Relaxed structures: Fd-3m La2Zr2O7(110) on Pnma YAlO3(100)

1 cell of La2Zr2O7(110) on 2 of YAlO3(100), with [1-10] along [010]; the film is strained by −3.5% and −4.2% in the plane and +3.3% along its normal. The learned potential PET-MAD placed the film on the substrate, for up to three pairs of terminations. DFT then relaxed up to 6 Å on each side of the interface, with the rest of the substrate held and the rest of the film rigid, and the same atoms of each slab alone.

The interface (28 Al, 20 La, 154 O, 28 Y and 20 Zr atoms), relaxed in r2SCAN+rVV10:
250
Lattice="0 7.3587 0 -10.336 0 0 0 0 53.76" pbc="T T F"
O -6.817 0.122 7.394
O -1.649 0.122 7.394
O -6.818 3.56 7.392
O -1.65 3.56 7.392
Y -7.61 5.521 8.047
Y -2.442 5.521 8.047
O -9.906 1.84 8.114
O -4.738 1.84 8.114
O -5.383 5.519 8.319
O -0.215 5.519 8.319
Al -5.29 0.093 8.395
Al -0.122 0.093 8.395
Al -5.291 3.587 8.394
Al -0.123 3.587 8.394
Y -7.716 1.843 8.474
Y -2.548 1.843 8.474
O -8.835 3.975 9.352
O -3.667 3.975 9.352
O -8.834 7.061 9.353
O -3.666 7.061 9.353
O -6.207 3.371 9.949
O -1.039 3.371 9.949
O -6.205 0.306 9.951
O -1.037 0.306 9.951
Y -10.219 5.519 10.662
Y -5.051 5.519 10.662
O -8.184 1.84 10.841
O -3.016 1.84 10.841
Al -7.756 0.017 10.951
Al -2.588 0.017 10.951
Al -7.756 3.662 10.952
Al -2.588 3.662 10.952
O -7.33 5.519 11.035
O -2.162 5.519 11.035
Y -5.219 1.84 11.279
Y -0.051 1.84 11.279
O -9.259 4.005 12.075
O -4.091 4.005 12.075
O -9.258 7.032 12.075
O -4.09 7.032 12.075
O -6.686 0.322 12.534
O -1.518 0.322 12.534
O -6.686 3.357 12.534
O -1.518 3.357 12.534
Y -7.813 5.519 13.355
Y -2.645 5.519 13.355
O -9.907 1.84 13.521
O -4.739 1.84 13.521
Al -5.168 0 13.632
Al 0 0 13.632
Al -5.168 3.679 13.632
Al 0 3.679 13.632
O -5.597 5.519 13.743
O -0.429 5.519 13.743
Y -7.691 1.84 13.908
Y -2.523 1.84 13.908
O -8.818 4.001 14.73
O -3.65 4.001 14.73
O -8.818 7.037 14.73
O -3.65 7.037 14.73
O -6.234 0.322 15.188
O -1.066 0.322 15.188
O -6.234 3.357 15.188
O -1.066 3.357 15.188
Y -10.275 5.519 16.009
Y -5.107 5.519 16.009
O -8.181 1.84 16.175
O -3.013 1.84 16.175
Al -7.752 0 16.286
Al -2.584 0 16.286
Al -7.752 3.679 16.286
Al -2.584 3.679 16.286
O -7.323 5.519 16.397
O -2.155 5.519 16.397
Y -5.229 1.84 16.562
Y -0.061 1.84 16.562
O -9.27 4.001 17.384
O -4.102 4.001 17.384
O -9.27 7.037 17.384
O -4.102 7.037 17.384
O -6.686 0.322 17.842
O -1.518 0.322 17.842
O -6.686 3.357 17.842
O -1.518 3.357 17.842
Y -7.813 5.519 18.664
Y -2.645 5.519 18.664
O -9.907 1.84 18.829
O -4.739 1.84 18.829
Al -5.168 0 18.94
Al 0 0 18.94
Al -5.168 3.679 18.94
Al 0 3.679 18.94
O -5.597 5.519 19.051
O -0.429 5.519 19.051
Y -7.691 1.84 19.216
Y -2.523 1.84 19.216
O -8.8 3.989 20.009
O -3.647 4.013 20.038
O -8.809 7.049 20.023
O -3.646 7.022 20.037
O -6.221 0.323 20.531
O -1.074 0.323 20.501
O -6.224 3.361 20.529
O -1.075 3.352 20.502
Y -10.303 5.512 21.301
Y -5.088 5.518 21.283
O -8.143 1.835 21.508
O -3.053 1.838 21.478
Al -7.763 0.002 21.589
Al -2.581 0.01 21.613
Al -7.767 3.685 21.594
Al -2.58 3.663 21.615
O -7.308 5.525 21.685
O -2.165 5.513 21.754
Y -5.275 1.847 21.945
Y -0.059 1.836 21.886
O -9.333 3.963 22.583
O -9.299 7.028 22.638
O -4.102 3.993 22.677
O -4.11 7.053 22.673
O -1.534 0.347 23.18
O -1.543 3.304 23.193
O -6.681 0.326 23.281
O -6.667 3.388 23.256
Y -7.752 5.58 23.922
O -9.896 1.821 24.148
Y -2.658 5.511 24.053
Al -10.329 3.682 24.214
Al -5.025 3.765 24.222
Al -10.329 7.303 24.219
Al -5.053 7.285 24.206
O -4.893 1.849 24.309
O -5.59 5.522 24.431
O -0.48 5.49 24.38
Y -2.524 1.829 24.685
Y -7.773 1.93 24.656
O -8.73 4.039 25.059
O -8.765 7.142 25.253
O -3.638 7.156 25.342
O -3.578 3.853 25.35
O -1.055 0.273 25.854
O -0.918 3.174 25.936
La -9.826 5.363 26.726
O -8.292 2.356 26.849
Zr -10.151 1.536 26.881
La -2.929 6.911 27.722
La -2.737 3.477 27.919
O -7.668 5.13 27.937
O -9.387 7.329 27.965
O -3.697 1.494 28.33
O -1.219 5.245 28.333
O -4.325 5.187 28.424
O -6.497 1.329 28.489
O -0.829 1.922 28.511
Zr -7.357 3.184 28.559
Zr -7.512 7.002 28.776
O -8.836 3.059 29.813
O -6.19 3.484 30.182
O -6.209 6.682 30.261
Zr -10.135 1.433 30.426
O -8.735 7.153 30.37
La -4.763 1.416 30.45
Zr -4.859 5.109 30.456
La -0.045 5.162 30.501
O -3.484 3.602 30.679
O -3.592 6.631 30.816
O -1.043 7.32 30.847
O -0.837 2.973 31.112
O -9.287 1.467 32.434
O -6.171 1.459 32.435
O -3.236 1.459 32.436
La -7.515 3.3 32.434
Zr -2.346 3.301 32.432
O -8.859 5.142 32.434
O -5.745 5.13 32.434
O -1.456 5.142 32.433
La -7.515 6.98 32.434
Zr -2.348 6.979 32.434
O -1.076 3.002 34.075
O -3.618 3.601 34.072
O -3.612 6.679 34.079
O -1.08 7.28 34.074
Zr -10.1 1.461 34.402
La -4.93 1.463 34.404
La -10.1 5.141 34.403
Zr -4.93 5.141 34.403
O -8.78 2.998 34.73
O -6.249 3.605 34.736
O -6.243 6.683 34.731
O -8.786 7.279 34.732
O -6.624 1.463 36.372
O -3.691 1.463 36.373
O -0.577 1.45 36.373
Zr -7.516 3.299 36.373
La -2.347 3.3 36.373
O -8.404 5.138 36.375
O -4.119 5.146 36.373
O -1.003 5.138 36.374
Zr -7.514 6.98 36.371
La -2.347 6.979 36.373
O -8.78 3 38.018
O -6.248 3.601 38.013
O -6.244 6.681 38.014
O -8.786 7.28 38.011
Zr -10.098 1.461 38.342
La -4.932 1.462 38.342
La -10.098 5.142 38.342
Zr -4.932 5.14 38.341
O -1.075 3.004 38.67
O -3.618 3.6 38.672
O -3.612 6.677 38.669
O -1.081 7.285 38.674
O -9.287 1.467 40.312
O -6.171 1.459 40.313
O -3.236 1.459 40.313
La -7.515 3.3 40.312
Zr -2.346 3.301 40.31
O -8.859 5.142 40.312
O -5.745 5.13 40.312
O -1.456 5.142 40.311
La -7.515 6.98 40.312
Zr -2.348 6.979 40.312
O -1.056 2.994 41.913
O -3.61 3.63 41.902
O -3.61 6.65 41.907
O -1.057 7.287 41.916
Zr -10.123 1.462 42.243
La -10.254 5.14 42.171
La -4.868 1.463 42.338
Zr -4.911 5.138 42.379
O -6.243 3.553 42.591
O -6.244 6.725 42.583
O -8.831 3.063 42.694
O -8.829 7.221 42.688
O -3.569 1.46 44.212
O -0.625 1.46 44.175
Zr -7.534 3.21 44.21
O -3.951 5.139 44.227
Zr -7.531 7.068 44.204
O -0.699 5.138 44.31
La -2.393 6.935 44.34
O -6.552 1.459 44.372
La -2.396 3.344 44.353
O -7.578 5.14 44.793
O -8.798 0.009 45.773
O -8.798 2.91 45.779
Zr -10.314 1.46 46.027
La -9.896 5.147 46.211
O -1.088 3.146 46.392
O -1.082 7.126 46.389

The strained slab of Fd-3m La2Zr2O7(110) alone (20 La, 70 O and 20 Zr atoms), relaxed in r2SCAN+rVV10:
110
Lattice="0 7.3587 0 -10.336 0 0 0 0 33.6" pbc="T T F"
O -1.078 3.144 6.772
O -1.076 7.119 6.772
La -9.9 5.135 6.96
Zr -10.314 1.454 7.131
O -8.797 2.909 7.384
O -8.798 7.355 7.387
O -7.587 5.132 8.367
O -6.563 1.452 8.79
La -2.394 3.331 8.813
La -2.394 6.934 8.816
O -3.581 1.453 8.941
O -3.959 5.132 8.943
O -0.734 5.133 8.863
O -0.624 1.453 8.983
Zr -7.529 3.206 8.955
Zr -7.528 7.058 8.957
O -8.838 3.064 10.467
O -8.838 7.204 10.469
O -6.249 3.541 10.581
O -6.25 6.721 10.586
La -4.872 1.453 10.837
Zr -4.915 5.131 10.792
Zr -10.123 1.455 10.926
La -10.243 5.134 10.994
O -1.061 2.985 11.249
O -1.061 7.284 11.25
O -3.615 3.616 11.26
O -3.616 6.648 11.259
O -9.289 1.46 12.86
O -6.173 1.452 12.861
O -3.238 1.452 12.862
La -7.517 3.293 12.861
Zr -2.348 3.294 12.859
O -8.861 5.135 12.861
O -5.747 5.123 12.861
O -1.458 5.135 12.86
La -7.517 6.973 12.86
Zr -2.35 6.972 12.861
O -1.078 2.995 14.502
O -3.62 3.594 14.499
O -3.614 6.673 14.506
O -1.082 7.273 14.5
Zr -10.102 1.454 14.829
La -4.932 1.456 14.83
La -10.102 5.134 14.829
Zr -4.932 5.134 14.83
O -8.781 2.991 15.157
O -6.25 3.599 15.162
O -6.245 6.676 15.158
O -8.788 7.272 15.159
O -0.579 1.444 16.8
O -6.626 1.456 16.799
O -3.693 1.456 16.8
Zr -7.518 3.293 16.799
La -2.349 3.293 16.799
O -8.406 5.132 16.801
O -4.121 5.139 16.799
O -1.005 5.131 16.8
Zr -7.516 6.973 16.798
La -2.349 6.973 16.8
O -8.782 2.993 18.445
O -6.25 3.594 18.439
O -6.246 6.674 18.441
O -8.788 7.273 18.438
Zr -10.1 1.454 18.768
La -4.934 1.455 18.768
La -10.1 5.135 18.769
Zr -4.934 5.134 18.768
O -1.077 2.997 19.097
O -3.62 3.593 19.098
O -3.614 6.67 19.096
O -1.082 7.278 19.101
O -9.289 1.46 20.738
O -6.173 1.452 20.739
O -3.238 1.452 20.74
La -7.517 3.293 20.739
Zr -2.348 3.294 20.737
O -8.861 5.135 20.739
O -5.747 5.123 20.739
O -1.458 5.135 20.738
La -7.517 6.973 20.738
Zr -2.35 6.972 20.738
O -1.058 2.987 22.34
O -3.612 3.624 22.329
O -3.612 6.644 22.334
O -1.058 7.28 22.342
La -10.256 5.134 22.597
Zr -10.125 1.455 22.67
La -4.87 1.456 22.765
Zr -4.913 5.131 22.806
O -6.245 3.547 23.018
O -6.246 6.718 23.01
O -8.833 3.056 23.121
O -8.83 7.214 23.115
O -3.571 1.453 24.638
O -0.627 1.454 24.602
Zr -7.536 3.203 24.637
Zr -7.533 7.061 24.631
O -3.953 5.132 24.654
O -0.701 5.131 24.736
O -6.554 1.453 24.798
La -2.398 3.337 24.779
La -2.394 6.928 24.767
O -7.58 5.133 25.22
O -8.8 0.002 26.2
O -8.8 2.903 26.206
Zr -10.316 1.453 26.454
La -9.898 5.14 26.638
O -1.089 3.139 26.819
O -1.084 7.119 26.816
